Crystal record: YLu2TaO7 (Cmcm)

YLu2TaO7 was modelled from LaLu2TaO7 (Cmcm; itself a constructed crystal) by replacing La by Y.

Method
r2SCAN: meta-GGA DFT (VASP), gave the structure
HSE06: hybrid DFT (VASP), at the r2SCAN geometry
PBEsol: plane-wave DFT (VASP), relaxed for itself

Computing times, on virtual CPUs of a shared Intel Xeon server
Method | k-points | One run
r2SCAN (VASP) | 4×4×3 | not given
r2SCAN (GPAW) | 4×4×3 | 16 min on 8 CPUs
PBEsol (VASP) | 4×4×3 | not given
mBJ (VASP) | 4×4×3 | not given
mBEEF (VASP) | 4×4×3 | not given
HSE06 (VASP) | 2×2×2 | not given
HSE06+BSE (VASP) | 4×4×3 | not given
One run is the wall time to compute the 22-atom cell from scratch, at fixed geometry with those k-points, plus any analysis of its bands, orbitals and charges, which differs between methods. The time of a method with +BSE in its name includes its semilocal bands and screening, but not the run whose gap it borrows.

Properties
Property | Method and value
Band gap (eV) | r2SCAN gives 3.76, HSE06 gives 4.94, PBEsol gives 3.18
Formation energy (eV/atom) | r2SCAN gives −3.734, PBEsol gives −3.486
Volume per atom (Å³) | r2SCAN gives 12.83, PBEsol gives 12.64
Harmonic-mean electron mass (m_e) | r2SCAN gives 1.187, PBEsol gives 1.089
Harmonic-mean hole mass (m_e) | r2SCAN gives 1.61, PBEsol gives 1.61

In r2SCAN the gap is direct; the valence edge is mainly O p; the conduction edge is mainly Ta d.

Stability
At 0 K, the machine-learned potential MACE-MPA-0 finds it unstable, with imaginary vibration at the zone centre (down to 55i cm⁻¹).

Structure
{"space_group": "Cmcm (No. 63)", "abc_angstrom": [7.354, 10.367, 7.408], "angles": [90, 90, 90], "sites": [["O", "4c", 0, 0.1399, 0.75], ["O", "4c", 0, 0.5698, 0.25], ["O", "4c", 0, 0.1323, 0.25], ["O", "16h", 0.198, 0.374, 0.0339], ["Y", "4a", 0, 0, 0], ["Lu", "8g", 0.2676, 0.2331, 0.25], ["Ta", "4b", 0, 0.5, 0]]}

Y has 8 O at 2.30 to 2.59 Å; Lu has 7 O at 2.16 to 2.41 Å; Ta has 6 O at 1.97 to 1.99 Å.